Relaxed structures from a DFT study of interstitial O near the interface of amorphous Al2O3 on amorphous InGaZnO4

They can include metastable forms and reference structures, such as a clean host or a free molecule. Learned potentials proposed many of the starting structures, and made any amorphous part.

A periodic cell (Al52Ga20In20O159Zn20), relaxed in r2SCAN:
271
Lattice="11 0 0 0 11 0 0 0 25.6374" pbc="T T T"
O 7.574 9.477 0.209
O 0.28 9.909 0.227
Ga 8.306 3.759 0.304
In 2.572 3.947 0.484
Zn 6.946 0.247 0.679
Zn 3.547 0.544 0.678
O 5.707 7.185 0.665
In 9.411 9.085 1.038
Ga 5.688 5.295 1.072
O 8.96 5.34 1.089
In 3.572 7.511 1.083
O 1.385 7.717 1.131
O 5.832 3.224 1.17
In 10.943 6.141 1.165
O 3.834 5.384 1.306
O 3.057 2.203 1.639
O 9.097 2.674 1.594
Zn 0.003 2.887 1.631
O 3.34 9.815 1.592
O 0.404 0.961 1.722
Zn 1.463 9.644 1.837
O 0.926 4.478 2.179
O 5.816 0.289 2.342
O 8.788 10.603 2.434
O 9.634 7.549 2.531
Ga 5.807 2.12 2.575
O 6.383 5.548 2.862
Zn 8.438 5.823 2.949
Ga 10.359 0.301 3.068
O 4.265 7.698 3.092
Ga 2.825 2.031 3.438
Zn 8.859 2.895 3.493
O 0.396 9.735 3.495
In 4.258 9.883 3.494
O 1.044 6.733 3.709
O 7.18 2.088 3.806
O 4.583 2.682 3.878
Zn 4.98 4.686 3.975
Ga 1.339 4.891 3.965
Ga 10.721 7.993 3.968
O 2.88 0.361 4.148
In 7.353 10.918 4.097
O 9.353 4.568 4.252
Zn 2.857 7.136 4.298
In 6.002 7.305 4.279
O 1.627 3.028 4.372
O 6.026 9.363 4.424
O 10.12 1.485 4.452
O 3.203 5.205 4.564
O 7.901 6.89 4.992
Zn 1.584 10.195 5.054
O 2.95 8.849 5.151
O 8.751 10.086 5.447
Ga 5.661 2.422 5.509
O 6.162 4.216 5.528
Zn 0.1 3.015 5.656
O 10.62 8.152 5.768
O 6.447 0.836 5.863
O 0.847 4.952 5.899
In 8.264 4.983 5.958
O 5.043 6.85 6.136
In 9.752 0.6 6.423
In 2.771 4.081 6.39
In 8.612 8.255 6.548
O 4.084 2.354 6.582
Zn 0.267 6.575 6.739
O 0.793 10.764 6.745
O 9.659 2.7 6.96
In 3.865 8.316 6.966
Zn 2.693 0.956 7.12
O 1.449 2.557 7.179
O 4.097 10.423 7.332
Zn 5.631 5.453 7.404
O 9.382 6.346 7.382
O 1.711 7.719 7.637
In 6.299 10.852 7.651
O 7.392 4.497 7.797
O 7.043 8.856 7.824
Ga 0.793 9.333 7.947
O 8.372 0.501 8.022
O 3.984 4.542 8.034
In 8.052 2.626 8.486
Ga 4.376 2.741 8.544
O 6.038 1.904 8.585
O 10.122 9.099 8.745
In 0.239 3.082 8.81
Zn 8.537 5.539 9.016
O 3.287 1.21 9.127
O 4.195 8.352 9.07
Ga 3.852 10.245 9.246
O 5.926 6.173 9.294
O 1.942 9.796 9.381
O 10.889 1.137 9.538
O 9.46 3.861 9.614
Zn 2.281 7.608 9.595
In 6.363 8.213 9.722
O 5.669 10.437 9.832
In 9.237 10.994 9.851
O 1.71 3.886 10.021
Zn 1.592 0.548 10.121
Ga 9.999 7.827 10.139
Ga 4.719 5.292 10.35
O 8.343 7.016 10.266
O 4.562 3.421 10.375
O 0.529 6.914 10.399
Zn 6.082 1.342 10.537
O 8.016 1.659 10.497
O 3.216 6.395 10.776
Ga 2.903 2.985 11.188
O 8.437 9.667 11.194
O 9.83 9.183 11.511
In 1.242 5.314 11.627
O 2.172 1.391 11.704
In 9.204 2.842 11.719
O 3.403 9.336 11.83
O 5.451 5.901 12.038
Zn 7.526 6.241 11.992
Ga 4.233 7.487 11.988
O 5.899 8.453 11.975
O 5.219 1.218 12.233
O 10.961 3.688 12.26
Zn 5.045 10.316 12.344
O 8.131 4.507 12.419
O 2.865 4.206 12.538
O 10.12 1.065 12.78
Ga 0.942 1.252 13.052
O 8.291 7.657 13.331
Ga 2.322 9.097 13.332
Zn 4.37 4.866 13.446
Ga 9.805 8.778 13.361
O 3.277 7.332 13.528
O 0.594 8.231 13.479
Ga 5.939 2.007 13.692
O 0.648 5.586 13.695
O 7.792 2.154 13.786
Ga 6.684 8.421 13.779
O 1.551 10.732 13.898
O 5.882 3.809 14.033
Al 0.07 3.975 14.05
Al 7.762 4.025 14.075
O 6.261 10.174 14.064
O 1.009 2.508 14.348
Al 0.702 6.953 14.717
In 9.314 1.021 14.794
O 9.523 9.888 14.759
O 9.461 3.8 14.854
O 7.477 5.538 15.067
O 3.165 9.232 15.109
O 5.745 7.584 15.237
Al 3.688 7.501 15.342
O 5.315 1.42 15.375
O 4.144 5.675 15.354
Al 1.984 10.434 15.625
O 10.246 7.232 15.659
Al 6.192 10.907 15.669
O 3.091 3.381 15.844
Al 5.84 5.658 15.842
O 2.024 6.771 15.81
Al 8.675 6.466 16.036
Al 1.425 2.505 16.096
Al 2.49 5.03 16.11
O 7.82 0.309 16.23
O 0.694 4.251 16.151
O 2.271 0.98 16.319
Al 9.873 8.956 16.287
Al 4.615 2.734 16.414
O 8.201 8.189 16.406
O 0.565 9.629 16.38
O 10.551 1.853 16.483
Al 9.839 3.56 16.675
O 5.757 4.069 16.786
O 5.563 9.728 16.802
Al 6.524 8.181 16.946
O 8.089 2.801 17.25
O 8.942 5.135 17.208
O 3.99 7.66 17.314
O 6.627 6.354 17.396
Al 7.29 4.316 17.629
O 2.793 10.173 17.748
Al 7.898 1.146 17.779
O 4.318 1.921 17.938
O 2.562 5.192 17.883
Al 4.239 9.3 17.873
O 1.558 2.555 18.076
Al 1.075 9.582 18.077
Al 2.668 1.049 18.155
Al 2.751 6.867 18.336
O 10.154 9.075 18.419
O 10.33 3.494 18.509
Al 10.894 1.77 18.634
Al 1.161 4.292 18.615
O 1.385 7.945 18.582
O 6.494 0.519 18.66
O 9.329 0.791 18.747
O 6.747 8.48 18.728
O 0.869 0.178 18.834
O 0.126 5.738 18.86
Al 9.467 5.035 19.205
Al 7.211 6.767 19.158
O 7.48 4.731 19.343
O 8.953 6.83 19.335
Al 10.705 7.417 19.252
Al 5.133 1.505 19.483
Al 9.489 10.269 19.618
O 4.574 9.338 19.658
Al 6.397 9.956 19.803
O 3.35 0.892 19.908
O 3.467 6.74 19.956
O 1.866 4.239 20.34
O 0.445 1.894 20.448
O 5.959 6.378 20.367
O 6.001 2.795 20.46
O 8.016 10.148 20.507
Al 0.982 0.181 20.711
Al 6.162 4.614 20.792
Al 4.857 7.754 20.758
O 2.085 9.748 20.846
O 5.586 0.344 20.893
O 9.781 4.705 20.936
O 0.117 7.47 20.981
O 10.466 10.311 21.047
Al 3.77 10.468 20.955
Al 2.951 5.462 21.051
Al 1.293 2.991 21.467
O 6.215 8.768 21.479
O 4.378 4.56 21.632
Al 6.606 1.653 21.825
Al 0.063 5.777 21.804
Al 1.676 8.161 21.765
O 3.622 8.234 22.018
Al 7.603 9.61 22.142
O 8.274 2.333 22.25
O 1.829 6.271 22.153
O 7.197 4.844 22.305
Al 8.883 4.186 22.385
O 0.997 0.445 22.526
O 2.686 2.445 22.495
O 0.434 3.966 22.634
O 3.873 10.927 22.764
Al 4.14 3.356 22.912
Al 10.613 10.219 22.854
O 7 0.096 23.018
O 9.072 9.069 22.991
O 5.613 2.391 23.128
O 9.794 5.935 23.084
Al 2.466 0.843 23.301
O 0.772 8.839 23.267
O 5.032 6.429 23.613
Al 4.149 7.898 23.643
Al 6.586 5.75 23.709
Al 5.355 10.822 23.747
Al 9.283 7.453 23.762
Al 8.704 1.713 23.873
O 10.001 0.523 24.177
O 9.314 3.54 24.204
O 7.585 7.158 24.194
Al 0.1 3.934 24.328
O 5.36 9.117 24.256
O 4.058 3.471 24.679
O 2.831 8.039 24.77
O 2.148 0.529 24.962
Al 5.713 2.64 25.021
Al 1.048 8.388 25.009
O 6.697 4.601 25.097
O 5.197 0.807 25.232
O 7.504 1.95 25.183
O 0.991 5.151 25.212
O 10.269 7.658 25.227
Al 6.559 8.213 25.203
O 0.59 2.574 25.334
Al 0.441 0.74 25.491

A periodic cell (Al52Ga20In20O159Zn20, charge +1, net moment 1 μB), relaxed in r2SCAN:
271
Lattice="11 0 0 0 11 0 0 0 25.6374" pbc="T T T"
O 7.572 9.491 0.225
O 0.276 9.931 0.246
Ga 8.294 3.763 0.31
In 2.572 3.964 0.494
O 5.695 7.199 0.645
Zn 6.95 0.263 0.684
Zn 3.547 0.552 0.682
In 9.411 9.104 1.048
Ga 5.694 5.316 1.06
O 8.968 5.342 1.08
In 3.575 7.526 1.081
O 1.393 7.734 1.135
O 5.855 3.244 1.168
In 10.947 6.158 1.159
O 3.841 5.396 1.327
O 3.09 2.216 1.641
O 9.086 2.675 1.603
Zn 10.99 2.913 1.642
O 3.342 9.836 1.61
O 0.415 0.989 1.745
Zn 1.466 9.656 1.841
O 0.928 4.497 2.176
O 5.83 0.3 2.36
O 9.646 7.558 2.527
O 8.79 10.623 2.454
Ga 5.789 2.132 2.561
O 6.399 5.581 2.843
Zn 8.445 5.835 2.93
Ga 10.365 0.32 3.08
O 4.297 7.726 3.086
Ga 2.843 2.04 3.434
Zn 8.852 2.901 3.497
O 0.397 9.748 3.493
In 4.273 9.906 3.501
O 1.058 6.744 3.71
O 7.152 2.126 3.816
O 4.593 2.711 3.877
Zn 4.977 4.721 3.923
Ga 1.339 4.905 3.964
Ga 10.732 7.999 3.963
In 7.377 10.946 4.119
O 2.916 0.393 4.2
O 9.37 4.575 4.238
O 1.636 3.041 4.342
Zn 2.877 7.147 4.274
In 6.03 7.348 4.269
O 10.108 1.489 4.478
O 6.026 9.415 4.48
O 3.21 5.216 4.555
O 7.93 6.927 4.962
Zn 1.593 10.194 5.029
O 2.96 8.854 5.138
Ga 5.753 2.465 5.462
O 6.173 4.284 5.489
O 8.774 10.091 5.458
Zn 0.132 2.98 5.616
O 10.653 8.153 5.764
O 6.628 0.944 5.942
O 0.859 4.94 5.907
In 8.276 5.026 5.923
O 5.056 6.858 6.107
In 2.816 4.086 6.364
In 9.799 0.558 6.469
In 8.652 8.266 6.545
O 4.189 2.379 6.571
Zn 0.282 6.571 6.729
O 0.84 10.765 6.725
In 3.877 8.31 6.941
Zn 2.785 0.96 7.034
O 9.747 2.657 6.997
O 1.533 2.549 7.124
Zn 5.647 5.411 7.31
O 4.167 10.417 7.297
O 9.373 6.346 7.358
O 1.736 7.713 7.633
In 6.366 10.838 7.64
O 7.413 4.433 7.745
O 7.049 8.837 7.783
Ga 0.834 9.339 7.921
O 4.009 4.545 8.041
O 8.452 0.426 8.121
In 8.1 2.568 8.43
Ga 4.451 2.733 8.518
O 6.103 1.882 8.646
In 0.261 3.094 8.703
O 10.147 9.084 8.668
Zn 8.437 5.6 8.96
O 3.349 1.212 9.065
O 4.193 8.345 9.053
O 5.972 6.149 9.21
Ga 3.882 10.252 9.201
O 10.984 1.143 9.382
O 1.974 9.816 9.369
O 9.458 3.921 9.542
Zn 2.246 7.622 9.597
In 6.313 8.188 9.643
O 5.704 10.401 9.815
In 9.428 10.934 9.941
O 1.666 3.885 10.017
Zn 1.667 0.63 10.052
Ga 4.707 5.324 10.239
O 8.304 7.084 10.234
Ga 9.981 7.905 10.153
O 4.595 3.458 10.348
O 0.482 6.922 10.408
Zn 6.183 1.268 10.541
O 8.147 1.589 10.525
O 3.199 6.387 10.737
Ga 2.956 3.058 11.127
O 9.665 9.357 11.312
In 9.129 3.122 11.507
O 2.436 1.385 11.648
In 1.191 5.294 11.597
O 3.406 9.32 11.85
O 5.43 5.906 11.966
Zn 7.474 6.348 11.973
Ga 4.233 7.485 11.957
O 5.92 8.456 11.97
O 10.831 0.646 12.111
O 5.308 1.187 12.22
O 10.935 3.512 12.28
Zn 5.034 10.303 12.348
O 8.113 4.617 12.442
O 2.802 4.183 12.561
O 9.684 0.851 12.741
Ga 1.412 1.264 13.113
Ga 9.777 8.919 13.111
O 8.297 7.743 13.266
Zn 4.363 4.877 13.395
O 0.546 8.269 13.422
Ga 2.328 9.046 13.352
O 3.274 7.287 13.496
O 0.474 5.564 13.584
Ga 5.952 1.99 13.702
O 7.8 2.154 13.822
Ga 6.679 8.432 13.801
O 5.872 3.804 13.981
O 1.669 10.708 13.969
Al 0.019 3.93 14.067
Al 7.741 4.034 14.075
O 6.244 10.182 14.092
O 0.834 2.357 14.376
Al 0.621 6.93 14.612
O 9.528 9.979 14.597
O 9.416 3.748 14.877
In 9.272 1.109 14.976
O 7.463 5.551 15.051
O 3.147 9.155 15.135
O 5.736 7.577 15.239
O 4.135 5.647 15.344
Al 3.653 7.444 15.331
O 5.303 1.429 15.387
O 10.199 7.218 15.594
O 1.962 6.713 15.686
Al 2.018 10.369 15.741
Al 6.161 10.907 15.7
O 3.051 3.357 15.805
Al 5.83 5.674 15.842
O 0.659 4.226 16.013
Al 9.847 8.962 16.044
Al 1.391 2.489 16.123
Al 2.448 5.012 16.074
Al 8.634 6.482 16.055
O 7.798 0.279 16.289
O 2.245 0.977 16.329
Al 4.583 2.742 16.424
O 8.193 8.248 16.352
O 0.477 9.639 16.392
O 10.532 1.866 16.56
Al 9.819 3.585 16.704
O 5.744 4.079 16.781
O 5.514 9.719 16.813
Al 6.526 8.209 16.949
O 8.929 5.138 17.202
O 8.073 2.786 17.26
O 3.944 7.611 17.305
O 6.664 6.377 17.374
Al 7.278 4.308 17.637
O 2.722 10.126 17.679
Al 7.867 1.142 17.838
O 2.496 5.185 17.846
O 4.279 1.93 17.947
Al 4.179 9.259 17.864
O 1.536 2.583 18.07
Al 0.967 9.565 18.116
Al 2.623 1.042 18.171
Al 2.722 6.841 18.361
O 10.319 3.516 18.52
O 1.371 7.927 18.576
O 10.19 9.089 18.6
O 6.45 0.515 18.671
Al 10.871 1.782 18.658
Al 1.156 4.293 18.69
O 6.748 8.489 18.725
O 0.877 0.207 18.832
O 9.309 0.806 18.791
O 0.12 5.739 18.919
Al 9.454 5.042 19.245
Al 7.204 6.777 19.164
O 7.472 4.725 19.344
O 8.94 6.825 19.346
Al 10.691 7.429 19.303
Al 5.093 1.497 19.498
O 4.539 9.319 19.642
Al 9.463 10.291 19.687
Al 6.364 9.949 19.816
O 3.323 0.861 19.903
O 3.452 6.717 19.967
O 1.886 4.233 20.371
O 5.942 6.373 20.35
O 0.444 1.92 20.453
O 5.982 2.786 20.463
O 7.974 10.173 20.533
Al 0.968 0.202 20.731
Al 6.147 4.609 20.797
Al 4.839 7.744 20.759
O 2.042 9.748 20.849
O 5.548 0.333 20.902
O 9.77 4.702 20.968
O 0.097 7.471 21.029
Al 3.742 10.438 20.974
Al 2.949 5.466 21.094
O 10.435 10.382 21.104
Al 1.295 2.988 21.501
O 6.198 8.76 21.467
O 4.382 4.563 21.648
Al 6.594 1.643 21.83
Al 0.057 5.777 21.843
Al 1.651 8.174 21.79
O 3.609 8.269 22.009
O 1.828 6.287 22.18
Al 7.58 9.607 22.16
O 8.258 2.337 22.258
O 7.182 4.854 22.305
Al 8.859 4.187 22.405
O 0.997 0.483 22.542
O 2.696 2.453 22.511
O 0.45 3.985 22.653
O 3.855 10.925 22.779
Al 4.144 3.364 22.928
Al 10.602 10.252 22.89
O 6.982 0.1 23.021
O 9.058 9.082 23.006
O 5.605 2.385 23.137
O 9.786 5.936 23.117
Al 2.466 0.856 23.322
O 0.766 8.872 23.286
O 5.02 6.453 23.581
Al 4.145 7.926 23.638
Al 6.573 5.772 23.703
Al 9.278 7.465 23.774
Al 5.343 10.842 23.756
Al 8.702 1.726 23.88
O 9.998 0.54 24.2
O 9.311 3.542 24.207
O 7.575 7.176 24.192
Al 0.094 3.954 24.342
O 5.362 9.134 24.253
O 4.063 3.489 24.692
O 2.832 8.066 24.772
O 2.143 0.545 24.98
Al 5.713 2.651 25.026
Al 1.047 8.411 25.02
O 6.692 4.621 25.089
O 5.196 0.82 25.246
O 7.501 1.96 25.187
O 0.999 5.17 25.214
O 10.269 7.678 25.236
Al 6.56 8.235 25.203
O 0.587 2.596 25.351
Al 0.44 0.763 25.514

A periodic cell (Al52Ga20In20O159Zn20, charge +1, net moment 1 μB), relaxed in r2SCAN:
271
Lattice="11 0 0 0 11 0 0 0 25.6374" pbc="T T T"
O 7.576 9.484 0.23
Ga 8.3 3.742 0.299
O 0.278 9.923 0.255
In 2.579 3.956 0.484
Zn 6.934 0.25 0.678
Zn 3.546 0.54 0.667
O 5.715 7.198 0.668
Ga 5.699 5.309 1.064
O 8.984 5.322 1.066
In 3.587 7.52 1.074
O 1.399 7.722 1.139
In 9.41 9.092 1.057
O 5.859 3.231 1.177
In 10.955 6.151 1.152
O 3.846 5.389 1.328
O 3.09 2.208 1.634
O 9.066 2.665 1.624
Zn 10.971 2.906 1.632
O 3.332 9.824 1.6
O 0.401 0.983 1.749
Zn 1.457 9.637 1.854
O 0.919 4.481 2.181
O 5.819 0.281 2.362
O 9.627 7.544 2.543
O 8.778 10.593 2.496
Ga 5.778 2.114 2.565
O 6.401 5.576 2.861
Zn 8.445 5.806 2.901
Ga 10.353 0.316 3.083
O 4.3 7.719 3.092
Ga 2.837 2.034 3.424
Zn 8.82 2.885 3.514
O 0.377 9.735 3.507
In 4.263 9.9 3.485
O 1.028 6.735 3.725
O 7.127 2.083 3.848
O 4.586 2.697 3.883
Zn 4.968 4.714 3.943
Ga 1.32 4.891 3.96
Ga 10.703 7.99 3.991
O 2.901 0.381 4.172
O 9.318 4.569 4.243
In 7.366 10.924 4.16
Zn 2.854 7.144 4.251
In 6.04 7.35 4.271
O 1.641 3.02 4.366
O 10.082 1.473 4.497
O 5.991 9.422 4.52
O 3.189 5.215 4.55
O 7.922 6.955 5.028
Zn 1.583 10.218 5.024
O 2.933 8.854 5.12
Ga 5.741 2.441 5.478
O 6.154 4.261 5.506
O 8.726 10.06 5.537
Zn 0.114 2.945 5.639
O 10.638 8.13 5.804
O 0.814 4.894 5.882
In 8.236 5.041 5.929
O 6.678 0.97 6.041
O 5.086 6.854 6.115
In 2.767 4.039 6.33
In 9.738 0.553 6.486
O 4.147 2.332 6.556
In 8.647 8.236 6.64
Zn 0.253 6.508 6.728
O 0.786 10.743 6.728
In 3.889 8.312 6.897
O 9.734 2.626 7.038
Zn 2.737 0.93 7.073
O 1.483 2.51 7.167
O 4.127 10.412 7.304
Zn 5.608 5.415 7.357
O 9.375 6.284 7.412
O 1.756 7.64 7.575
In 6.32 10.848 7.731
O 7.393 4.441 7.755
Ga 0.822 9.239 7.826
O 7.069 8.864 7.903
O 3.951 4.537 7.985
O 8.433 0.46 8.243
In 8.036 2.566 8.391
Ga 4.353 2.757 8.479
O 10.136 8.97 8.612
O 6.045 1.928 8.67
In 0.22 3.036 8.79
Zn 8.433 5.502 9.035
O 4.183 8.303 9.011
O 3.309 1.21 9.105
Ga 3.813 10.189 9.208
O 5.949 6.091 9.273
O 1.918 9.774 9.298
Zn 2.296 7.497 9.509
O 10.886 1.164 9.664
O 9.328 3.697 9.668
In 6.277 8.144 9.702
O 5.573 10.456 9.834
In 9.509 10.694 9.877
O 1.663 3.89 9.995
Zn 1.629 0.524 10.085
Ga 10.039 7.778 10.146
O 0.545 6.812 10.297
O 8.345 7.022 10.253
O 4.521 3.395 10.353
Ga 4.745 5.267 10.388
Zn 5.649 1.44 10.535
O 3.249 6.389 10.763
O 7.707 1.595 10.866
O 7.931 0.3 11.236
Ga 2.84 2.996 11.173
O 9.959 9.244 11.301
In 1.266 5.342 11.637
O 2.17 1.38 11.678
In 9.283 2.9 11.729
O 3.402 9.338 11.813
O 5.923 8.476 11.929
O 5.476 5.917 12.035
Zn 7.557 6.27 12.012
Ga 4.243 7.507 11.982
O 5.085 1.231 12.318
O 0.032 3.697 12.284
O 8.141 4.509 12.394
Zn 5.042 10.317 12.366
O 2.884 4.226 12.509
O 10.109 1.131 12.719
Ga 0.957 1.25 13.039
Ga 9.846 8.899 13.106
O 8.322 7.75 13.204
Ga 2.31 9.105 13.316
O 0.588 8.248 13.44
Zn 4.364 4.893 13.46
O 3.289 7.329 13.509
Ga 5.92 2.028 13.709
O 0.636 5.612 13.665
O 7.773 2.164 13.788
Ga 6.723 8.444 13.78
O 1.523 10.732 13.897
O 5.887 3.838 14.016
Al 0.11 3.997 14.102
Al 7.765 4.037 14.062
O 6.256 10.187 14.058
O 1.019 2.491 14.335
O 9.52 9.944 14.563
Al 0.674 6.977 14.687
In 9.304 1.074 14.792
O 9.46 3.776 14.829
O 7.495 5.577 15.019
O 3.133 9.231 15.09
O 5.755 7.605 15.21
Al 3.677 7.509 15.33
O 5.336 1.445 15.401
O 4.153 5.693 15.351
O 10.215 7.239 15.62
Al 1.963 10.433 15.645
Al 6.197 10.921 15.671
O 3.096 3.398 15.832
Al 5.859 5.682 15.82
O 2.01 6.778 15.769
Al 1.434 2.51 16.087
O 0.689 4.261 16.056
Al 2.483 5.046 16.094
Al 8.646 6.494 16.066
Al 9.84 8.989 16.051
O 7.846 0.281 16.225
O 2.273 0.989 16.309
O 8.193 8.264 16.332
Al 4.615 2.757 16.43
O 0.482 9.666 16.368
O 10.552 1.863 16.462
Al 9.832 3.559 16.664
O 5.769 4.099 16.778
O 5.539 9.746 16.793
Al 6.528 8.224 16.933
O 8.091 2.785 17.229
O 8.943 5.127 17.185
O 6.692 6.397 17.347
O 3.99 7.659 17.297
Al 7.303 4.298 17.628
O 2.743 10.153 17.7
Al 7.909 1.132 17.778
O 4.303 1.938 17.944
O 2.54 5.202 17.864
Al 4.207 9.307 17.857
O 1.552 2.579 18.057
Al 0.997 9.58 18.083
Al 2.647 1.045 18.152
Al 2.751 6.872 18.334
O 10.331 3.506 18.494
O 6.491 0.528 18.65
Al 10.897 1.784 18.645
O 1.389 7.943 18.561
O 10.201 9.092 18.561
Al 1.174 4.3 18.654
O 6.762 8.501 18.712
O 0.886 0.206 18.83
O 9.335 0.806 18.758
O 0.135 5.741 18.893
Al 7.221 6.786 19.142
Al 9.474 5.041 19.213
O 7.483 4.734 19.331
O 8.959 6.829 19.316
Al 10.711 7.434 19.273
Al 5.125 1.51 19.482
O 4.567 9.343 19.64
Al 9.488 10.294 19.66
Al 6.393 9.967 19.797
O 3.345 0.882 19.898
O 3.471 6.741 19.951
O 5.964 6.388 20.342
O 0.457 1.919 20.447
O 1.892 4.241 20.354
O 5.996 2.803 20.458
O 8.002 10.175 20.519
Al 0.984 0.202 20.719
Al 4.858 7.761 20.745
Al 6.165 4.624 20.785
O 5.58 0.351 20.89
O 9.781 4.711 20.946
O 2.072 9.756 20.854
O 0.114 7.476 21.006
Al 3.764 10.464 20.957
Al 2.962 5.477 21.064
O 10.454 10.371 21.087
Al 1.307 2.997 21.484
O 6.213 8.773 21.47
O 4.393 4.58 21.642
Al 6.606 1.66 21.818
Al 0.068 5.783 21.817
Al 1.67 8.173 21.775
O 3.626 8.25 22.01
Al 7.601 9.615 22.145
O 8.272 2.34 22.247
O 1.838 6.284 22.163
O 7.198 4.857 22.302
Al 8.879 4.188 22.388
O 1.006 0.477 22.536
O 2.703 2.459 22.506
O 0.446 3.977 22.642
O 3.874 10.933 22.769
Al 4.154 3.372 22.916
Al 10.617 10.245 22.873
O 7.005 0.107 23.021
O 9.071 9.079 23
O 5.618 2.394 23.132
O 9.804 5.938 23.104
Al 2.476 0.857 23.309
O 0.775 8.863 23.282
O 5.037 6.449 23.624
Al 4.155 7.919 23.637
Al 6.59 5.763 23.706
Al 5.36 10.838 23.745
Al 9.292 7.463 23.767
Al 8.701 1.71 23.866
O 10.004 0.532 24.194
O 9.315 3.537 24.205
O 7.593 7.165 24.201
Al 0.099 3.946 24.332
O 5.37 9.132 24.257
O 4.07 3.485 24.687
O 2.839 8.06 24.773
O 2.143 0.542 24.97
Al 5.719 2.651 25.021
Al 1.054 8.407 25.017
O 6.697 4.609 25.096
O 5.202 0.815 25.239
O 7.508 1.954 25.184
O 1.007 5.157 25.213
O 10.276 7.672 25.239
Al 6.566 8.224 25.2
O 0.582 2.59 25.355
Al 0.439 0.755 25.505
